Relaxed structures from a DFT study of gaseous GeF2Cl2; name: dichlorodifluorogermane

They can include metastable forms and fragments. An ion may have rearranged or come apart. Learned potentials proposed many of the starting structures.

The neutral form of GeF2Cl2 (2 Cl, 2 F and 1 Ge atoms, singlet), relaxed in ωB97X-D3(BJ):
5
pbc="F F F"
Ge 0.047 0.018 -0.014
F 1.315 -0.883 -0.72
F 0.614 1.623 0.116
Cl -0.358 -0.73 1.898
Cl -1.618 -0.028 -1.28

The cation of GeF2Cl2 (2 Cl, 2 F and 1 Ge atoms, charge +1, doublet), relaxed in ωB97X-D3(BJ):
5
pbc="F F F"
Ge 0.282 0.077 -0.081
F 1.336 -0.991 -0.816
F 0.914 1.602 0.178
Cl -0.812 -0.741 1.577
Cl -1.72 0.052 -0.859

The anion of GeF2Cl2 (2 Cl, 2 F and 1 Ge atoms, charge -1, doublet), relaxed in ωB97X-D3(BJ):
5
pbc="F F F"
Ge -0.239 -0.086 0.064
F 1.132 -0.957 -0.627
F 0.464 1.527 0.199
Cl 0.066 -0.743 2.297
Cl -1.423 0.259 -1.933
